Relaxed structures from a DFT study of CH3CH2C adsorbed on Ru(10-15)

They can include metastable forms and reference structures, such as a clean host or a free molecule. Learned potentials proposed many of the starting structures, and made any amorphous part.

A slab (C3H5Ru80), relaxed in rev-vdW-DF2 with the first 40 atoms held:
88
Lattice="12.5651 0 0 -1.1695 10.7792 0 0 0 25" pbc="T T F"
Ru 6.883 0.747 6
Ru 6.591 3.442 6
Ru 6.299 6.136 6
Ru 6.006 8.831 6
Ru 0.308 0.034 6.134
Ru 0.016 2.728 6.134
Ru -0.276 5.423 6.134
Ru -0.569 8.118 6.134
Ru 4.544 1.856 6.803
Ru 4.252 4.551 6.803
Ru 3.96 7.246 6.803
Ru 3.667 9.941 6.803
Ru 10.535 1.143 6.937
Ru 10.242 3.838 6.937
Ru 9.95 6.533 6.937
Ru 9.657 9.227 6.937
Ru 2.498 0.271 7.607
Ru 2.205 2.966 7.607
Ru 1.913 5.661 7.607
Ru 1.621 8.355 7.607
Ru 8.196 2.252 7.741
Ru 7.903 4.947 7.741
Ru 7.611 7.642 7.741
Ru 7.318 10.337 7.741
Ru 0.159 1.381 8.411
Ru -0.134 4.075 8.411
Ru -0.426 6.77 8.411
Ru -0.718 9.465 8.411
Ru 6.149 0.667 8.544
Ru 5.857 3.362 8.544
Ru 5.564 6.057 8.544
Ru 5.272 8.752 8.544
Ru 10.385 2.49 9.214
Ru 10.092 5.185 9.214
Ru 9.8 7.88 9.214
Ru 9.508 10.574 9.214
Ru 3.81 1.777 9.348
Ru 3.518 4.471 9.348
Ru 3.225 7.166 9.348
Ru 2.933 9.861 9.348
Ru 8.346 0.904 10.01
Ru 8.059 3.6 10.01
Ru 7.761 6.297 10.009
Ru 7.463 8.99 10.004
Ru 1.771 0.194 10.12
Ru 1.473 2.89 10.11
Ru 1.18 5.576 10.111
Ru 0.893 8.273 10.119
Ru 6.001 2.016 10.797
Ru 5.709 4.71 10.798
Ru 5.417 7.401 10.799
Ru 5.123 10.101 10.801
Ru 11.974 1.294 10.94
Ru 11.669 3.993 10.947
Ru 11.387 6.696 10.942
Ru 11.113 9.385 10.912
Ru 3.923 0.422 11.649
Ru 3.634 3.122 11.642
Ru 3.335 5.812 11.645
Ru 3.042 8.514 11.646
Ru 9.627 2.403 11.742
Ru 9.333 5.109 11.743
Ru 9.048 7.809 11.776
Ru 8.758 10.484 11.781
Ru 1.611 1.56 12.32
Ru 1.274 4.227 12.33
Ru 1.03 6.903 12.32
Ru 0.701 9.618 12.329
Ru 7.533 0.829 12.475
Ru 7.26 3.515 12.47
Ru 6.949 6.196 12.475
Ru 6.641 8.902 12.488
Ru 11.911 2.635 13.081
Ru 11.611 5.374 13.082
Ru 11.262 8.059 13.091
Ru 10.982 10.712 13.086
Ru 5.316 1.941 13.231
Ru 5.023 4.635 13.232
Ru 4.713 7.322 13.228
Ru 4.422 10.029 13.233
C 9.474 9.208 13.392
H 7.698 8.843 14.592
C 8.778 9.107 14.743
H 9.541 0.44 15.08
H 9.186 8.242 15.301
C 8.861 10.376 15.593
H 9.913 10.654 15.78
H 8.374 10.227 16.569

A slab (C3H5Ru80), relaxed in rev-vdW-DF2 with the first 40 atoms held:
88
Lattice="12.5651 0 0 -1.1695 10.7792 0 0 0 25" pbc="T T F"
Ru 6.883 0.747 6
Ru 6.591 3.442 6
Ru 6.299 6.136 6
Ru 6.006 8.831 6
Ru 0.308 0.034 6.134
Ru 0.016 2.728 6.134
Ru -0.276 5.423 6.134
Ru -0.569 8.118 6.134
Ru 4.544 1.856 6.803
Ru 4.252 4.551 6.803
Ru 3.96 7.246 6.803
Ru 3.667 9.941 6.803
Ru 10.535 1.143 6.937
Ru 10.242 3.838 6.937
Ru 9.95 6.533 6.937
Ru 9.657 9.227 6.937
Ru 2.498 0.271 7.607
Ru 2.205 2.966 7.607
Ru 1.913 5.661 7.607
Ru 1.621 8.355 7.607
Ru 8.196 2.252 7.741
Ru 7.903 4.947 7.741
Ru 7.611 7.642 7.741
Ru 7.318 10.337 7.741
Ru 0.159 1.381 8.411
Ru -0.134 4.075 8.411
Ru -0.426 6.77 8.411
Ru -0.718 9.465 8.411
Ru 6.149 0.667 8.544
Ru 5.857 3.362 8.544
Ru 5.564 6.057 8.544
Ru 5.272 8.752 8.544
Ru 10.385 2.49 9.214
Ru 10.092 5.185 9.214
Ru 9.8 7.88 9.214
Ru 9.508 10.574 9.214
Ru 3.81 1.777 9.348
Ru 3.518 4.471 9.348
Ru 3.225 7.166 9.348
Ru 2.933 9.861 9.348
Ru 8.349 0.905 10.011
Ru 8.059 3.6 10.008
Ru 7.764 6.298 10.01
Ru 7.461 8.99 9.986
Ru 1.764 0.188 10.124
Ru 1.477 2.893 10.111
Ru 1.185 5.574 10.111
Ru 0.887 8.278 10.124
Ru 6.003 2.019 10.795
Ru 5.718 4.71 10.791
Ru 5.42 7.402 10.794
Ru 5.119 10.099 10.797
Ru 11.98 1.297 10.923
Ru 11.671 3.993 10.936
Ru 11.394 6.692 10.922
Ru 11.089 9.382 10.947
Ru 3.92 0.423 11.645
Ru 3.632 3.119 11.649
Ru 3.339 5.816 11.649
Ru 3.041 8.513 11.646
Ru 9.632 2.402 11.743
Ru 9.34 5.11 11.742
Ru 9.037 7.803 11.743
Ru 8.743 10.486 11.744
Ru 1.597 1.579 12.315
Ru 1.284 4.227 12.322
Ru 1.021 6.885 12.315
Ru 0.764 9.623 12.391
Ru 7.545 0.821 12.47
Ru 7.262 3.515 12.469
Ru 6.962 6.209 12.47
Ru 6.676 8.905 12.466
Ru 12.108 0.042 13.147
Ru 11.892 2.629 13.08
Ru 11.596 5.375 13.079
Ru 11.253 7.95 13.148
Ru 5.326 1.943 13.232
Ru 5.027 4.636 13.225
Ru 4.74 7.331 13.23
Ru 4.433 10.024 13.231
C -0.391 9.509 14.039
H 2.142 9.479 15.306
H 2.652 0.351 15.386
C -0.027 9.562 15.503
C 1.377 10.111 15.787
H -0.12 8.543 15.927
H -0.779 10.179 16.031
H 1.569 10.133 16.869

A slab (C3H5Ru80), relaxed in rev-vdW-DF2 with the first 40 atoms held:
88
Lattice="12.5651 0 0 -1.1695 10.7792 0 0 0 25" pbc="T T F"
Ru 6.883 0.747 6
Ru 6.591 3.442 6
Ru 6.299 6.136 6
Ru 6.006 8.831 6
Ru 0.308 0.034 6.134
Ru 0.016 2.728 6.134
Ru -0.276 5.423 6.134
Ru -0.569 8.118 6.134
Ru 4.544 1.856 6.803
Ru 4.252 4.551 6.803
Ru 3.96 7.246 6.803
Ru 3.667 9.941 6.803
Ru 10.535 1.143 6.937
Ru 10.242 3.838 6.937
Ru 9.95 6.533 6.937
Ru 9.657 9.227 6.937
Ru 2.498 0.271 7.607
Ru 2.205 2.966 7.607
Ru 1.913 5.661 7.607
Ru 1.621 8.355 7.607
Ru 8.196 2.252 7.741
Ru 7.903 4.947 7.741
Ru 7.611 7.642 7.741
Ru 7.318 10.337 7.741
Ru 0.159 1.381 8.411
Ru -0.134 4.075 8.411
Ru -0.426 6.77 8.411
Ru -0.718 9.465 8.411
Ru 6.149 0.667 8.544
Ru 5.857 3.362 8.544
Ru 5.564 6.057 8.544
Ru 5.272 8.752 8.544
Ru 10.385 2.49 9.214
Ru 10.092 5.185 9.214
Ru 9.8 7.88 9.214
Ru 9.508 10.574 9.214
Ru 3.81 1.777 9.348
Ru 3.518 4.471 9.348
Ru 3.225 7.166 9.348
Ru 2.933 9.861 9.348
Ru 8.347 0.904 10.007
Ru 8.054 3.602 10.016
Ru 7.746 6.295 9.994
Ru 7.472 8.985 10.016
Ru 1.768 0.194 10.11
Ru 1.477 2.888 10.113
Ru 1.182 5.583 10.112
Ru 0.891 8.275 10.109
Ru 5.995 2.006 10.795
Ru 5.716 4.712 10.798
Ru 5.423 7.403 10.798
Ru 5.116 10.107 10.796
Ru 11.966 1.298 10.934
Ru 11.669 4.003 10.944
Ru 11.404 6.692 10.947
Ru 11.084 9.379 10.943
Ru 3.929 0.429 11.642
Ru 3.636 3.115 11.645
Ru 3.342 5.811 11.639
Ru 3.051 8.518 11.643
Ru 9.624 2.409 11.742
Ru 8.749 10.488 11.74
Ru 9.36 5.063 11.763
Ru 9.065 7.822 11.784
Ru 1.58 1.538 12.318
Ru 1.279 4.237 12.329
Ru 1.022 6.931 12.324
Ru 0.708 9.616 12.32
Ru 7.557 0.82 12.47
Ru 7.24 3.477 12.475
Ru 6.646 8.935 12.477
Ru 6.926 6.207 12.576
Ru 11.893 2.643 13.085
Ru 11.656 5.343 13.117
Ru 11.371 8.078 13.102
Ru 11.021 10.753 13.083
Ru 5.316 1.937 13.234
Ru 5.016 4.629 13.23
C 8.838 6.384 13.226
Ru 4.724 7.332 13.232
Ru 4.435 10.026 13.234
C 9.235 6.269 14.677
H 10.263 5.781 14.754
H 10.002 8.299 15.019
H 8.572 5.537 15.173
H 8.289 8.085 15.406
C 9.268 7.583 15.455
H 9.545 7.417 16.506

A slab (C3H5Ru80), relaxed in rev-vdW-DF2 with the first 40 atoms held:
88
Lattice="12.5651 0 0 -1.1695 10.7792 0 0 0 25" pbc="T T F"
Ru 6.883 0.747 6
Ru 6.591 3.442 6
Ru 6.299 6.136 6
Ru 6.006 8.831 6
Ru 0.308 0.034 6.134
Ru 0.016 2.728 6.134
Ru -0.276 5.423 6.134
Ru -0.569 8.118 6.134
Ru 4.544 1.856 6.803
Ru 4.252 4.551 6.803
Ru 3.96 7.246 6.803
Ru 3.667 9.941 6.803
Ru 10.535 1.143 6.937
Ru 10.242 3.838 6.937
Ru 9.95 6.533 6.937
Ru 9.657 9.227 6.937
Ru 2.498 0.271 7.607
Ru 2.205 2.966 7.607
Ru 1.913 5.661 7.607
Ru 1.621 8.355 7.607
Ru 8.196 2.252 7.741
Ru 7.903 4.947 7.741
Ru 7.611 7.642 7.741
Ru 7.318 10.337 7.741
Ru 0.159 1.381 8.411
Ru -0.134 4.075 8.411
Ru -0.426 6.77 8.411
Ru -0.718 9.465 8.411
Ru 6.149 0.667 8.544
Ru 5.857 3.362 8.544
Ru 5.564 6.057 8.544
Ru 5.272 8.752 8.544
Ru 10.385 2.49 9.214
Ru 10.092 5.185 9.214
Ru 9.8 7.88 9.214
Ru 9.508 10.574 9.214
Ru 3.81 1.777 9.348
Ru 3.518 4.471 9.348
Ru 3.225 7.166 9.348
Ru 2.933 9.861 9.348
Ru 8.349 0.905 10.011
Ru 8.059 3.6 10.008
Ru 7.764 6.298 10.01
Ru 7.461 8.99 9.986
Ru 1.764 0.188 10.124
Ru 1.477 2.893 10.111
Ru 1.185 5.574 10.111
Ru 0.887 8.278 10.124
Ru 6.003 2.019 10.795
Ru 5.718 4.71 10.791
Ru 5.42 7.402 10.794
Ru 5.119 10.099 10.797
Ru 11.98 1.297 10.923
Ru 11.671 3.993 10.936
Ru 11.394 6.692 10.922
Ru 11.089 9.382 10.947
Ru 3.92 0.423 11.645
Ru 3.632 3.119 11.649
Ru 3.339 5.816 11.649
Ru 3.041 8.513 11.646
Ru 9.632 2.402 11.742
Ru 9.34 5.11 11.742
Ru 9.037 7.803 11.743
Ru 8.743 10.486 11.744
Ru 1.597 1.579 12.315
Ru 1.284 4.227 12.322
Ru 1.021 6.885 12.315
Ru 0.764 9.623 12.391
Ru 7.545 0.821 12.47
Ru 7.262 3.515 12.469
Ru 6.962 6.209 12.47
Ru 6.676 8.905 12.467
Ru 12.108 0.042 13.147
Ru 11.891 2.629 13.08
Ru 11.595 5.375 13.079
Ru 11.254 7.951 13.148
Ru 5.326 1.943 13.232
Ru 5.027 4.636 13.225
Ru 4.74 7.331 13.23
Ru 4.433 10.024 13.231
C -0.39 9.509 14.04
H 2.147 9.496 15.3
H 2.646 0.363 15.381
C -0.022 9.563 15.503
C 1.378 10.122 15.783
H -0.107 8.543 15.925
H -0.777 10.175 16.034
H 1.573 10.146 16.865

A slab (C3H5Ru80), relaxed in rev-vdW-DF2 with the first 40 atoms held:
88
Lattice="12.5651 0 0 -1.1695 10.7792 0 0 0 25" pbc="T T F"
Ru 6.883 0.747 6
Ru 6.591 3.442 6
Ru 6.299 6.136 6
Ru 6.006 8.831 6
Ru 0.308 0.034 6.134
Ru 0.016 2.728 6.134
Ru -0.276 5.423 6.134
Ru -0.569 8.118 6.134
Ru 4.544 1.856 6.803
Ru 4.252 4.551 6.803
Ru 3.96 7.246 6.803
Ru 3.667 9.941 6.803
Ru 10.535 1.143 6.937
Ru 10.242 3.838 6.937
Ru 9.95 6.533 6.937
Ru 9.657 9.227 6.937
Ru 2.498 0.271 7.607
Ru 2.205 2.966 7.607
Ru 1.913 5.661 7.607
Ru 1.621 8.355 7.607
Ru 8.196 2.252 7.741
Ru 7.903 4.947 7.741
Ru 7.611 7.642 7.741
Ru 7.318 10.337 7.741
Ru 0.159 1.381 8.411
Ru -0.134 4.075 8.411
Ru -0.426 6.77 8.411
Ru -0.718 9.465 8.411
Ru 6.149 0.667 8.544
Ru 5.857 3.362 8.544
Ru 5.564 6.057 8.544
Ru 5.272 8.752 8.544
Ru 10.385 2.49 9.214
Ru 10.092 5.185 9.214
Ru 9.8 7.88 9.214
Ru 9.508 10.574 9.214
Ru 3.81 1.777 9.348
Ru 3.518 4.471 9.348
Ru 3.225 7.166 9.348
Ru 2.933 9.861 9.348
Ru 8.349 0.908 10.01
Ru 8.046 3.601 9.986
Ru 7.764 6.295 10.011
Ru 7.474 8.989 10.008
Ru 1.77 0.184 10.111
Ru 1.472 2.888 10.124
Ru 1.179 5.577 10.124
Ru 0.892 8.282 10.111
Ru 6.004 2.013 10.794
Ru 5.704 4.71 10.797
Ru 5.418 7.409 10.795
Ru 5.133 10.1 10.791
Ru 11.98 1.304 10.923
Ru 11.674 3.993 10.947
Ru 11.394 6.688 10.922
Ru 11.086 9.381 10.936
Ru 3.924 0.427 11.649
Ru 3.627 3.123 11.645
Ru 3.335 5.812 11.646
Ru 3.047 8.508 11.649
Ru 9.619 2.413 11.742
Ru 9.33 5.097 11.745
Ru 9.047 7.792 11.742
Ru 8.755 10.499 11.742
Ru 1.606 1.493 12.315
Ru 1.012 6.967 12.315
Ru 0.7 9.616 12.322
Ru 1.348 4.236 12.392
Ru 7.548 0.82 12.47
Ru 7.261 3.516 12.466
Ru 6.959 6.211 12.471
Ru 6.677 8.904 12.469
Ru 11.834 2.554 13.147
Ru 11.527 5.428 13.147
Ru 11.307 8.018 13.08
Ru 11.011 10.763 13.08
Ru 5.325 1.942 13.23
Ru 5.018 4.633 13.231
Ru 4.74 7.332 13.232
Ru 4.442 10.025 13.225
C 0.193 4.103 14.039
H 2.626 4.781 15.313
H 2.426 3.014 15.374
C 0.557 4.125 15.503
C 2.055 3.965 15.786
H 0.195 5.076 15.941
H -0.005 3.322 16.018
H 2.247 3.982 16.868
